Relaxed structures: β-Al0.25In0.5Ga1.25O3/β-Al0.75In0.5Ga0.75O3 on β-Al0.25In0.5Ga1.25O3(010)

Each layer is strained to the substrate's lattice, and an alloy is one ordered cell. In a superlattice, the layers' middles were held while the interfaces relaxed.

Bulk beta-Al0.75In0.5Ga0.75O3, strained in its (010) plane (Al0.75In0.5Ga0.75O3), relaxed in r2SCAN:
{"group": "Pm", "cell": {"a": 5.89, "b": 3.073, "c": 12.562, "beta": 102.87}, "sites": [["Al", "1a", 0.7885, 0, 0.0838], ["Al", "1b", 0.294, 0.5, 0.146], ["Al", "1b", 0.7006, 0.5, 0.8563], ["Ga", "1a", 0.2088, 0, 0.9148], ["Ga", "1b", 0.2009, 0.5, 0.403], ["Ga", "1b", 0.8006, 0.5, 0.5966], ["In", "1a", 0.333, 0, 0.6642], ["In", "1a", 0.6685, 0, 0.3337], ["O", "1a", 0.0966, 0, 0.1459], ["O", "1a", 0.2599, 0, 0.4864], ["O", "1a", 0.4595, 0, 0.8433], ["O", "1a", 0.549, 0, 0.1557], ["O", "1a", 0.7438, 0, 0.5127], ["O", "1a", 0.892, 0, 0.8525], ["O", "1b", 0.0997, 0.5, 0.6727], ["O", "1b", 0.2553, 0.5, 0.9968], ["O", "1b", 0.3994, 0.5, 0.3066], ["O", "1b", 0.5996, 0.5, 0.6918], ["O", "1b", 0.7482, 0.5, 0.0086], ["O", "1b", 0.9022, 0.5, 0.3285]]}

A superlattice of the two layers (13 Al, 29 Ga, 14 In and 84 O atoms), relaxed in r2SCAN:
140
Lattice="5.89 0 0 -2.7976 12.2465 0 0 0 21.6693" pbc="T T T"
O 0.211 1.847 0.006
O 2.744 1.945 0.016
In 2.998 4.116 0.02
O 0.155 5.946 0.025
O 2.943 6.283 0.013
In 0.084 8.125 0.013
Ga -1.316 11.228 0.004
Ga 1.768 10.444 1.544
O 4.381 0.097 1.555
Al 1.348 1.819 1.557
O 1.506 3.787 1.566
O 4.383 4.017 1.571
Ga 0.046 4.935 1.574
Ga 3.043 7.282 1.568
O -1.303 8.215 1.561
O 1.566 8.403 1.564
O -1.294 12.221 1.56
Ga 4.424 1.089 3.114
O 0.222 1.859 3.117
O 2.746 1.951 3.119
In 3.001 4.117 3.123
O 0.148 5.937 3.126
O 2.945 6.277 3.119
In 0.069 8.117 3.121
O 0.316 10.294 3.119
O 2.942 10.384 3.115
Ga -1.303 11.242 3.124
O 4.387 0.103 4.677
Al 1.352 1.832 4.677
O 1.512 3.791 4.677
O 4.382 4.009 4.677
Ga 0.044 4.93 4.677
Ga 3.034 7.275 4.677
O -1.304 8.187 4.677
O 1.555 8.388 4.677
Ga 1.752 10.439 4.677
O -1.289 12.238 4.677
Ga 4.425 1.094 6.237
O 0.223 1.866 6.237
O 2.748 1.955 6.237
In 3.003 4.122 6.237
O 0.144 5.928 6.237
O 2.941 6.276 6.237
In 0.067 8.108 6.237
O 0.313 10.293 6.237
O 2.941 10.385 6.237
Ga -1.306 11.246 6.237
O 4.386 0.105 7.801
Al 1.351 1.828 7.797
O 1.509 3.788 7.794
O 4.383 4.006 7.791
Ga 0.043 4.928 7.79
Ga 3.036 7.277 7.792
O -1.305 8.197 7.794
O 1.559 8.392 7.791
Ga 1.752 10.444 7.795
O -1.289 12.235 7.791
O 2.745 1.945 9.346
In 2.999 4.111 9.344
O 0.155 5.935 9.341
O 2.95 6.272 9.345
In 0.074 8.116 9.346
Ga -1.304 11.242 9.344
Ga 4.421 1.083 9.372
O 0.221 1.851 9.355
O 0.319 10.301 9.358
O 2.937 10.396 9.359
Al 1.341 1.811 10.919
O 1.506 3.772 10.909
O 4.389 4.012 10.887
Ga 0.051 4.929 10.89
Ga 3.045 7.278 10.896
O -1.303 8.214 10.902
O 1.569 8.399 10.897
Ga 1.761 10.459 10.923
O -1.287 12.218 10.905
O 4.388 0.128 10.961
O 2.802 1.919 12.443
In 3.01 4.097 12.442
O 0.158 5.942 12.436
O 2.947 6.272 12.446
In 0.089 8.119 12.446
Al 4.419 1.057 12.477
O 0.171 1.807 12.455
O 0.334 10.308 12.509
O 2.907 10.411 12.513
Ga -1.315 11.219 12.455
O 4.386 0.11 13.991
Al 1.326 1.8 13.995
O 1.5 3.759 13.988
O 4.397 4.015 13.984
Ga 0.056 4.935 13.983
Ga 3.041 7.302 13.984
O -1.295 8.217 13.99
O 1.589 8.459 13.987
Al 1.722 10.48 14.003
O -1.278 12.223 13.992
Al 4.41 1.026 15.523
O 0.161 1.787 15.523
O 2.798 1.906 15.523
In 3.004 4.086 15.523
O 0.17 5.957 15.523
O 2.947 6.279 15.523
In 0.103 8.135 15.523
O 0.347 10.327 15.523
O 2.869 10.44 15.523
Ga -1.329 11.203 15.523
O 4.383 0.105 17.06
Al 1.323 1.788 17.06
O 1.495 3.755 17.06
O 4.395 4.023 17.06
Ga 0.056 4.936 17.06
Ga 3.046 7.307 17.06
O -1.295 8.238 17.06
O 1.596 8.473 17.06
Al 1.731 10.486 17.06
O -1.285 12.208 17.06
Al 4.413 1.042 18.578
O 0.162 1.802 18.592
O 2.8 1.917 18.602
In 3.007 4.1 18.6
O 0.158 5.95 18.603
O 2.94 6.282 18.599
In 0.1 8.126 18.596
O 0.345 10.319 18.586
O 2.876 10.426 18.584
Ga -1.328 11.204 18.602
O 4.383 0.079 20.074
Al 1.339 1.812 20.121
O 1.502 3.775 20.129
O 4.389 4.016 20.15
Ga 0.049 4.936 20.148
Ga 3.039 7.305 20.139
O -1.295 8.214 20.133
O 1.586 8.46 20.136
Al 1.725 10.466 20.109
O -1.284 12.229 20.131
Ga 4.415 1.064 21.647
O 0.33 10.312 21.616
O 2.904 10.418 21.612
